Relaxed structures: amorphous Al36Si31Mg17Zr16 oxynitride with 50% N

A learned potential made each cell by melting and quenching, and DFT then relaxed it at 0 K.

A cell of the glass, with its volume free (Al16Mg7N28O29Si13Zr7), relaxed in r2SCAN+rVV10:
100
Lattice="10.5371 0 0 0 10.5371 0 0 0 10.5371" pbc="T T T"
O 3.81 1.594 0.041
N 3.713 5.035 0.065
N 2.467 7.923 0.618
N 6.06 2.558 0.945
Zr 7.577 0.957 1.037
Mg 7.791 3.937 0.954
Al 0.973 7.068 1.273
N 9.385 10.38 1.309
O 1.327 3.61 1.369
O 7.061 5.707 1.392
Al 8.867 8.517 1.368
N 4.448 9.808 1.39
Mg 1.975 1.757 1.507
Al 4.779 1.106 1.571
Si 2.925 9.204 1.728
Zr 3.699 6.384 1.764
O 1.779 10.315 1.876
O 10.379 8.029 2.107
O 8.309 2.605 2.255
N 1.798 6.026 2.528
N 7.362 8.229 2.494
N 6.571 0.41 2.726
O 3.64 1.83 2.684
Si 1.227 4.468 2.745
Si 6.779 6.656 2.722
Al 0.217 10.446 2.753
O 0.306 1.666 2.992
O 3.029 8.215 3.047
O 10.14 4.518 3.262
N 5.164 6.466 3.268
Al 9.579 2.749 3.469
Si 7.069 9.532 3.651
Zr 6.669 2.31 3.84
O 2.043 3.815 3.947
O 7.477 5.736 3.971
Al 3.452 2.841 4.079
Mg 1.29 7.602 4.069
Al 9.275 5.7 4.414
N 0.758 9.787 4.413
N 5.085 3.599 4.501
N 8.43 9.758 4.629
Al 5.723 5.279 4.75
Zr 4.207 7.942 4.766
N 8.402 2.831 4.865
N 9.937 7.322 4.859
N 6.015 9.107 5.072
Si 9.91 9.061 5.066
N 3.539 9.839 5.259
N 5.894 1.261 5.4
Al 2.017 0.242 5.48
O 3.025 1.988 5.585
O 2.488 7.176 5.602
Si 5.009 10.404 5.807
N 9.365 5.105 6.143
N 4.967 6.27 6.133
Al 7.545 9.118 6.208
Si 8.36 3.753 6.28
O 6.783 4.365 6.464
Zr 4.986 2.583 6.594
Al 3.243 6.084 6.735
Al 9.339 7.068 6.697
N 9.847 9.024 6.789
O 2.277 4.68 6.947
Mg 1.87 2.763 7.077
N 1.3 0.73 7.179
N 7.591 7.48 7.196
Mg 0.462 5.078 7.28
Al 6.429 6.039 7.273
N 4.744 0.357 7.481
O 7.369 10.308 7.531
O 8.715 2.922 7.651
Si 0.297 9.975 7.761
O 10.242 6.607 8.216
O 3.494 2.615 8.275
Si 6.196 0.484 8.404
O 6.183 2.169 8.521
O 3.371 6.783 8.501
O 1.535 9.178 8.543
O 0.427 3.672 8.727
Zr 2.869 0.644 8.848
Mg 8.269 8.95 8.758
N 5.912 5.394 8.979
O 9.79 10.243 9.015
Si 9.353 3.385 9.073
Al 2.629 8.176 9.355
O 3.902 9.398 9.401
Si 4.534 6.168 9.582
Si 9.594 6.255 9.69
N 8.689 4.799 9.798
Zr 4.939 3.207 9.924
N 6.433 10.247 9.983
O 1.32 1.164 10.177
O 9.116 2.144 10.155
Mg 1.656 4.401 10.187
Al 6.995 6.423 10.268
N 8.559 7.514 10.287
Al 10.205 0.697 10.368
O 0.47 6.035 10.513
N 5.309 7.441 10.523
Si 5.144 9.19 10.51

A cell of the glass, with its volume free (Al15Mg7N29O28Si14Zr7), relaxed in r2SCAN+rVV10:
100
Lattice="10.5291 0 0 0 10.5291 0 0 0 10.5291" pbc="T T T"
Si 5.211 10.009 -0.001
O 10.347 1.072 0.214
Mg 4.32 3.818 0.379
O 8.811 4.121 0.447
Si 5.299 7.025 0.356
Al 8.406 0.588 0.753
O 6.734 6.226 0.789
N 1.72 9.303 0.751
O 9.157 9.552 0.897
O 6.572 0.043 0.979
Mg 8.445 7.758 1.026
N 2.821 2.364 1.122
Al 0.234 10.194 1.249
Mg 2.214 6.181 1.425
O 4.192 10.38 1.371
N 4.15 7.449 1.568
N 0.811 4.602 1.739
Si 9.655 4.625 1.727
Al 3.092 8.923 1.931
O 3.399 4.728 1.978
O 9.222 6.198 2.029
Si 3.75 1.361 2.112
Si 2.142 3.613 2.167
O 7.952 1.366 2.373
N 5.317 2.091 2.428
Si 6.394 0.737 2.5
O 0.365 0.278 2.865
O 8.019 8.157 2.89
O 5.988 4.866 3.04
N 8.994 3.969 3.21
Mg 4.684 6.461 3.328
Zr 7.756 6.021 3.503
N 3.123 0.826 3.57
Si 5.602 3.38 3.602
N 2.261 8.907 3.62
N 1.81 3.118 3.737
N 6.095 10.178 3.729
Si 1.616 0.001 3.831
Al 8.283 2.393 3.831
Si 6.983 8.771 3.966
Zr 0.28 4.218 4.319
N 6.214 7.312 4.373
O 4.23 3.515 4.496
N 6.775 2.906 4.742
Al 1.9 7.57 4.82
Mg 4.28 10.139 4.801
N 0.95 5.986 4.936
O 8.839 1.164 4.985
Al 2.807 2.126 5.006
N 3.616 6.831 5.143
N 1.299 0.733 5.417
O 7.765 8.993 5.482
N 8.412 6.128 5.556
Zr 3.537 4.903 5.921
O 0.527 8.298 5.943
Al 10.246 1.592 5.954
Al 10.143 6.723 5.976
Al 7.058 7.335 6.031
N 4.264 1.415 6.143
Al 5.608 2.689 6.202
N 9.965 3.42 6.173
O 2.196 3.414 6.371
Mg 7.921 4.205 6.465
Zr 7.822 0.214 6.608
N 3.362 9.153 6.645
Si 3.89 7.52 6.725
N 5.304 4.394 6.852
Zr 1.157 9.913 7.035
N 5.583 7.309 7.342
O 6.897 2.132 7.415
N 9.748 0.484 7.462
Zr 0.743 4.201 7.552
N 2.974 6.258 7.58
Zr 4.187 0.228 7.746
N 6.249 9.979 7.702
N 10.248 6.165 7.793
O 7.957 7.885 7.936
Al 5.725 5.553 8.161
Si 6.399 8.469 8.391
N 7.538 5.316 8.612
Si 8.719 6.507 8.557
N 2.144 0.498 8.7
O 1.245 8.626 8.763
O 0.199 2.872 8.872
Al 9.778 1.413 9.093
Si 3.083 5.643 9.143
Al 6.55 2.017 9.191
O 2.704 4.044 9.215
Al 0.544 7.107 9.216
O 5.192 0.913 9.615
O 3.846 9.316 9.644
O 8.089 1.367 9.709
Si 2.215 9.63 9.714
N 4.663 5.833 9.769
Mg 1.825 2.257 9.879
O 9.431 7.092 9.942
O 6.128 3.433 10.14
O 1.883 6.353 10.052
N 6.072 8.459 10.1
Al 7.312 4.742 10.383

A cell of the glass, with its volume free (Al16Mg8N28O28Si13Zr6), relaxed in r2SCAN+rVV10:
99
Lattice="10.5665 0 0 0 10.5665 0 0 0 10.5665" pbc="T T T"
Mg 0.099 6.862 0.022
N 4.169 1.378 0.107
O 2.626 4.908 0.24
O 4.59 8.855 0.335
O 6.761 2.048 0.533
Zr 3.899 6.966 0.575
O 7.712 9.655 0.565
N 1.208 2.462 0.724
O 0.028 4.92 0.742
Al 9.383 9.272 0.71
O 5.112 3.976 0.837
O 1.768 7.801 1.048
Al 1.552 9.67 0.952
Si 1.495 4.097 1.129
O 5.834 6.671 1.08
Mg 6.343 8.573 1.331
N 10.539 10.539 1.26
N 9.266 2.608 1.686
O 9.542 7.802 1.714
Si 0.066 1.566 1.818
Al 5.975 5.112 1.831
Zr 4.271 0.523 2.058
Al 7.437 2.661 2.097
Al 9.46 4.443 2.089
N 7.63 4.535 2.263
N 2.601 9.831 2.529
N 1.733 4.207 2.83
N 3.663 6.879 2.781
Al 2.293 8.017 2.782
N 5.696 9.783 2.839
O 10.059 5.661 3.33
N 0.743 1.585 3.399
N 5.996 1.91 3.36
Al 9.584 7.439 3.41
Al 6.957 0.338 3.677
N 3.328 1.767 3.662
Si 1.888 2.769 3.736
O 5.634 5.318 3.656
Al 1.973 0.333 3.879
Al 7.465 5.161 3.989
O 7.957 6.918 4.085
O 1.085 7.586 4.067
Si 4.436 6.376 4.201
N 8.497 1.027 4.424
Zr 1.184 5.432 4.506
Si 4.771 1.845 4.635
O 9.75 8.994 4.612
Al 5.27 9.288 4.591
N 7.111 9.542 5.113
N 5.245 7.531 5.212
N 8.286 4.277 5.304
N 3.331 5.652 5.312
Si 8.721 10.151 5.294
N 1.774 3.417 5.366
Al 7.077 7.749 5.359
N 4.75 0.281 5.525
Al 8.424 2.493 5.53
Al 0.803 8.755 5.502
N 2.019 10.111 5.509
N 4.541 2.968 5.922
Si 3.258 4.114 5.98
N 0.199 5.249 6.514
Si 3.337 10.494 6.532
O 9.862 2.248 6.643
O 7.113 2.229 6.804
Mg 6.654 0.251 6.876
Al 0.63 3.455 6.91
O 7.754 7.318 6.892
N 8.875 10.28 6.986
Zr 8.447 5.402 7.058
N 0.457 8.022 7.075
O 6.32 4.952 7.248
Mg 4.854 6.394 7.183
O 3.662 9.201 7.518
Si 4.193 2.651 7.635
Si 9.726 0.964 7.747
N 3.178 4.069 7.705
Si 0.405 6.479 7.689
N 3.388 1.17 7.814
Si 6.753 3.463 7.865
Mg 9.081 8.394 8.004
O 0.664 0.502 8.113
O 0.736 3.162 8.646
O 8.171 3.935 8.566
O 9.557 6.353 8.583
Mg 1.125 9.207 8.585
O 6.194 10.425 8.694
N 5.469 2.884 8.798
O 1.448 6.308 8.929
O 9.006 1.412 9.13
Al 2.808 5.222 9.054
O 4.123 6.423 9.113
Zr 4.305 10.089 9.284
Zr 1.897 1.511 9.518
O 10.095 8.651 9.756
Mg 9.673 3.144 9.884
N 2.269 10.113 9.948
Mg 7.478 0.581 9.966
Si 5.315 2.628 10.509

A cell of the glass, with its volume free (Al15Mg8N29O29Si14Zr7), relaxed in r2SCAN+rVV10:
102
Lattice="10.6207 0 0 0 10.6207 0 0 0 10.6207" pbc="T T T"
N 2.577 5.204 0.081
N 7.798 6.334 0.14
Zr 4.626 8.333 0.216
O 0.211 0.602 0.439
Mg 8.411 1.326 0.447
Si 0.861 4.819 0.434
Zr 7.724 8.484 0.769
Si 10.29 9.763 0.955
O 6.698 2.711 1.214
N 5.175 5.561 1.296
Si 3.504 5.825 1.375
N 3.122 7.505 1.38
Mg 0.701 2.247 1.672
Al 8.967 5.903 1.673
N 5.916 8.863 1.722
O 0.888 9.055 1.701
O 8.827 10.24 1.709
O 9.296 2.223 2.019
N 0.115 5.157 1.964
Al 7.869 3.173 2.33
O 8.748 7.526 2.359
Si 2.24 8.501 2.416
O 3.096 9.897 2.748
N 7.851 4.942 2.781
O 2.947 5.04 2.75
Al 6.142 5.656 2.802
O 2.39 2.395 2.872
Al 4.926 9.812 3.036
O 5.497 0.842 3.107
Si 3.134 3.6 3.653
Zr 9.224 0.726 3.833
Zr 0.913 5.652 3.842
N 1.817 7.641 3.822
O 4.748 3.285 3.904
N 7.461 2.618 4.034
Al 8.985 8.138 3.98
Mg 2.126 0.651 4.147
O 0.314 1.559 4.128
Si 5.858 2.055 4.083
N 10.124 9.563 4.059
N 5.685 6.386 4.39
Al 8.271 4.253 4.481
Si 0.649 8.566 4.846
O 7.514 8.579 4.759
N 4.827 9.129 4.757
O 9.978 4.392 4.889
N 10.219 7.103 4.941
N 2.224 4.209 4.986
Si 6.018 8.001 5.018
Mg 0.543 2.97 5.431
Mg 3.186 8.032 5.408
O 5.837 1.343 5.617
O 7.735 5.308 5.742
O 8.565 0.85 5.787
O 3.002 1.336 5.772
Si 6.168 5.756 5.935
N 1.665 9.335 5.911
Mg 4.442 10.618 6.204
Si 7.216 1.188 6.528
O 5.343 4.553 6.604
Zr 9.705 5.969 6.645
Al 2.666 4.84 6.679
N 6.134 7.339 6.69
O 3.305 6.521 6.966
Al 2.383 1.993 7.263
O 0.628 2.484 7.331
N 0.944 5.386 7.306
O 7.107 2.608 7.356
O 3.921 9.073 7.475
O 6.86 10.506 7.519
Mg 7.552 8.584 7.635
Al 2.143 9.563 7.654
Al 5.17 3.258 7.825
Al 4.637 7.448 7.756
N 3.265 3.525 7.992
N 9.244 7.541 8.026
O 4.944 1.23 8.175
N 8.693 4.8 8.212
O 10.008 10.205 8.204
N 2.171 0.637 8.513
Mg 10.59 3.996 8.637
Si 7.879 3.409 8.665
N 1.312 8.383 8.801
Si 10.245 8.7 8.829
Zr 1.832 6.467 8.915
Zr 0.099 1.248 9.034
Si 6.001 10.595 9.028
N 8.991 2.34 9.348
N 6.25 3.79 9.413
Al 9.005 6.223 9.376
N 4.901 6.841 9.446
Al 3.643 0.956 9.473
O 6.755 9.144 9.499
Al 2.844 3.519 9.924
N 0.098 5.829 9.931
O 4.548 10.142 9.874
O 6.6 1.089 10.09
Al 6.067 5.608 10.281
N 1.032 3.185 10.385
N 9.61 8.79 10.406
N 4.091 2.342 10.576
Si 5.756 2.522 10.555

A cell of the glass, with its volume free (Al16Mg7N28O29Si13Zr7), relaxed in r2SCAN+rVV10:
100
Lattice="10.743 0 0 0 10.743 0 0 0 10.743" pbc="T T T"
Zr 2.653 6.841 0.116
O 10.278 3.796 0.392
O 1.907 2.631 0.496
Al 3.387 3.663 0.476
Si 2.148 1.022 0.65
O 3.929 8.566 0.808
N 8.87 8.485 0.862
N 7.741 3.429 0.96
O 4.89 3.011 1.226
O 1.168 7.733 1.178
N 2.658 5.146 1.331
Al 7.312 5.606 1.492
N 6.401 7.42 1.455
Si 9.287 3.809 1.666
Mg 4.773 0.984 1.872
Si 6.391 3.243 1.978
Zr 10.149 7.169 1.994
Si 7.592 8.79 2.042
N 9.034 5.492 2.094
N 2.062 0.428 2.215
Al 4.947 8.425 2.304
N 6.151 9.866 2.386
Mg 1.683 9.184 2.544
N 6.348 4.786 2.787
N 6.476 1.845 2.913
O 9.824 2.965 2.932
Si 2.137 4.711 2.936
N 8.568 10.166 3.019
Si 7.141 0.322 3.237
O 1.907 3.068 3.289
O 8.269 7.749 3.334
O 3.395 8.581 3.375
Si 2.316 1.486 3.507
O 3.96 1.57 3.725
N 0.742 5.333 3.701
O 3.46 5.128 3.824
N 0.095 8.334 3.795
Al 5.177 5.41 3.97
Mg 7.967 5.686 3.998
Si 9.256 9.015 4.087
Al 10.423 3.752 4.398
N 5.316 7.305 4.521
Al 0.728 6.795 4.802
O 6.85 0.517 4.871
O 1.705 0.917 4.884
Si 3.792 8.029 4.882
Zr 5.421 2.16 4.996
O 8.983 4.501 5.008
N 5.382 4.177 5.42
O 2.485 7.014 5.424
Al 6.823 7.946 5.672
N 8.665 9.03 5.66
Mg 3.405 5.026 5.796
O 10.68 2.904 6.029
Mg 1.775 10.121 6.013
N 7.462 6.349 6.132
O 10.453 6.493 6.211
N 3.614 9.167 6.164
Al 7.679 10.46 6.168
Mg 1.648 2.115 6.472
Al 9.027 5.433 6.475
Al 6.083 5.305 6.698
N 4.696 1.165 6.764
O 2.534 3.777 6.817
N 6.295 9.379 6.77
Si 4.754 10.173 6.958
Mg 9.8 8.094 7.084
O 0.931 8.706 7.114
O 8.179 0.961 7.212
O 4.425 6.119 7.253
O 1.498 0.504 7.618
Al 10.066 3.079 7.709
Zr 2.562 7.54 7.677
N 9.045 4.544 8.027
O 6.171 4.587 8.316
Al 2.211 4.17 8.478
Al 6.476 9.429 8.638
O 0.856 3.122 8.701
N 4.802 10.141 8.715
Si 8.107 1.084 8.838
Al 4.582 5.222 8.84
Zr 4.695 1.684 8.854
Zr 0.821 9.944 8.907
N 2.269 5.968 8.96
O 9.829 8.705 8.996
O 6.686 2.015 9.125
N 9.365 2.095 9.213
N 3.778 3.619 9.391
N 7.128 7.954 9.408
N 2.403 8.755 9.367
Zr 7.817 3.906 9.472
N 7.802 10.365 9.559
Si 8.508 8.872 9.992
O 4.766 6.537 10.052
Al 0.188 2.462 10.225
Al 3.786 9.696 10.168
O 0.789 0.628 10.474
O 7.111 5.62 10.5
Si 6.282 7.043 10.496
N 3.681 0.708 10.705

A cell of the glass, with its volume free (Al15Mg7N29O28Si14Zr7), relaxed in r2SCAN+rVV10:
100
Lattice="10.4416 0 0 0 10.4416 0 0 0 10.4416" pbc="T T T"
O 10.241 1.262 0.223
N 1.563 3.533 0.312
Zr 3.179 9.73 0.334
Mg 3.357 2.425 0.653
O 7.548 4.144 0.726
Si 1.579 5.223 0.728
N 7.165 1.456 0.837
Al 8.385 8.065 0.756
O 4.94 0.303 0.915
N 3.063 5.999 0.948
Al 5.757 4.503 1.019
O 4.578 8.169 1.092
Si 0.761 2.28 1.192
N 7.205 9.239 1.479
Zr 8.798 0.452 1.724
Zr 9.099 5.243 1.69
N 1.992 1.284 1.816
Si 5.713 1.481 1.877
N 4.942 3.009 1.994
O 0.649 5.275 2.112
O 9.208 7.253 2.109
O 9.883 2.591 2.193
Al 5.563 9.276 2.244
O 2.758 9.261 2.336
O 5.649 5.591 2.429
Zr 3.583 7.003 2.664
O 0.115 9.901 2.7
Si 1.704 10.425 2.846
N 5.704 0.488 3.233
Mg 0.011 8.029 3.522
Al 4.402 3.753 3.603
N 8.437 4.811 3.555
O 3.292 5.099 3.625
O 5.217 8.103 3.591
O 8.267 1.1 3.663
O 1.875 7.264 3.671
Al 6.67 5.277 3.771
O 2.073 0.198 4.43
Si 6.883 0.501 4.424
Zr 9.426 2.806 4.358
N 0.901 3.381 4.369
Zr 1.453 5.325 4.482
O 7.251 9.359 4.716
O 3.899 2.489 4.788
N 5.774 4.142 4.923
Si 6.116 8.214 4.982
Al 8.679 5.817 5.138
N 6.956 6.661 5.133
N 10.257 6.614 5.218
Zr 1.928 1.968 5.521
N 6.499 1.467 5.768
N 10.2 1.506 5.846
Si 5.287 2.688 5.766
O 0.172 9.135 5.801
Mg 3.03 9.322 5.814
O 5.032 8.814 6.041
O 8.531 4.215 6.066
O 4.362 6.302 6.13
Al 5.899 5.555 6.187
O 2.064 4.963 6.451
Si 0.368 7.62 6.484
Si 9.996 0.001 6.613
N 3.124 0.599 6.927
N 2.053 7.583 6.903
Si 3.048 6.165 7.042
N 8.46 10.165 7.185
Al 7.207 1.009 7.444
N 4.817 2.935 7.359
O 1.522 2.587 7.736
Si 8.098 4.128 7.65
N 6.712 5.166 7.917
N 9.859 7.53 7.95
Mg 10.021 2.199 7.952
Mg 5.179 8.957 7.973
N 0.517 0.236 8.106
Si 2.051 1.013 8.174
Al 4.463 1.297 8.181
N 7.987 2.579 8.346
O 9.481 4.734 8.345
Al 8.393 8.751 8.314
Al 4.976 4.315 8.498
Mg 1.812 4.322 8.614
N 3.59 5.568 8.583
N 6.761 7.956 8.583
N 5.967 0.346 8.672
Mg 1.646 7.798 8.952
Si 9.801 6.213 9.069
Si 6.932 6.448 9.2
O 3.636 8.329 9.223
N 3.094 1.086 9.514
N 0.849 6.001 9.797
Al 0.006 10.172 9.761
O 5.435 3.424 9.95
Al 7.174 2.788 10.041
N 8.794 9.522 10.048
N 8.433 6.453 10.12
Al 4.1 6.794 10.098
O 5.723 5.988 10.247
O 1.289 9.151 10.32
Al 6.769 10.236 10.294
